Relaxed crystal structures

ZnBe2Se3 (Cc), relaxed in r2SCAN:
{"group": "Cc", "cell": {"a": 6.517, "b": 11.322, "c": 6.505, "beta": 109.1}, "sites": [["Zn", "4a", 0, 0.0863, 0], ["Be", "4a", -0.0002, 0.4167, 0.0014], ["Be", "4a", 0.002, 0.2543, 0.502], ["Se", "4a", 0.1047, 0.4183, 0.3682], ["Se", "4a", 0.1349, 0.2621, 0.8701], ["Se", "4a", 0.1394, 0.0951, 0.3934]]}

Mg3Te2Se (Cc), relaxed in r2SCAN:
{"group": "Cc", "cell": {"a": 7.701, "b": 13.352, "c": 7.689, "beta": 109.33}, "sites": [["Mg", "4a", 0, 0.0736, 0], ["Mg", "4a", 0.0055, 0.2391, 0.5223], ["Mg", "4a", 0.0302, 0.4161, 0.0228], ["Te", "4a", 0.3852, 0.0843, 0.1392], ["Te", "4a", 0.3874, 0.2539, 0.6391], ["Se", "4a", 0.3868, 0.4201, 0.1404]]}

Mg3Te2Se (Cc), relaxed in HSEsol:
{"group": "Cc", "cell": {"a": 7.648, "b": 13.258, "c": 7.635, "beta": 109.32}, "sites": [["Mg", "4a", 0, 0.0735, 0], ["Mg", "4a", 0.0058, 0.2391, 0.5229], ["Mg", "4a", 0.0303, 0.416, 0.0232], ["Te", "4a", 0.385, 0.0842, 0.1394], ["Te", "4a", 0.3878, 0.254, 0.6395], ["Se", "4a", 0.387, 0.4202, 0.1408]]}

As2TeSe2 (C2/m), relaxed in r2SCAN:
{"group": "C2/m", "cell": {"a": 14.849, "b": 3.845, "c": 9.701, "beta": 94.26}, "sites": [["As", "4i", 0.1193, 0, 0.4263], ["As", "4i", 0.2939, 0, 0.8653], ["Te", "4i", 0.4697, 0, 0.7212], ["Se", "4i", 0.1424, 0, 0.9641], ["Se", "4i", 0.2625, 0, 0.3244]]}

As2TeSe2 (P21/c), relaxed in r2SCAN:
{"group": "P2_1/n", "cell": {"a": 12.535, "b": 10.392, "c": 4.552, "beta": 90.36}, "sites": [["As", "4e", 0.2721, 0.197, 0.8718], ["As", "4e", 0.4848, 0.3249, 0.3622], ["Se", "4e", 0.4065, 0.1275, 0.5253], ["Se", "4e", 0.3472, 0.3997, 0.0231], ["Te", "4e", 0.1239, 0.3032, 0.5333]]}

In2TeSe4 (I4/m), relaxed in r2SCAN:
{"group": "I4/m", "cell": {"a": 7.717, "c": 7.018}, "sites": [["In", "4d", 0, 0.5, 0.25], ["Te", "2a", 0, 0, 0], ["Se", "8h", 0.1794, 0.3215, 0]]}

ReTeSe (F-43m), relaxed in r2SCAN:
{"group": "F-43m", "cell": {"a": 10.29}, "sites": [["Re", "16e", 0.0986, 0.0986, 0.0986], ["Te", "16e", 0.3704, 0.3704, 0.3704], ["Se", "16e", 0.8663, 0.8663, 0.8663]]}

ReTeSe (P-1), relaxed in r2SCAN:
{"group": "P-1", "cell": {"a": 6.85, "b": 7.103, "c": 7.286, "alpha": 76.16, "beta": 104.19, "gamma": 119.32}, "sites": [["Re", "2i", 0.3115, 0.3015, 0.5043], ["Re", "2i", 0.754, 0.3251, 0.5111], ["Se", "2i", 0.6351, 0.4019, 0.7683], ["Se", "2i", 0.1216, 0.3593, 0.7327], ["Te", "2i", 0.6224, 0.9025, 0.7195], ["Te", "2i", 0.1234, 0.8747, 0.6966]]}
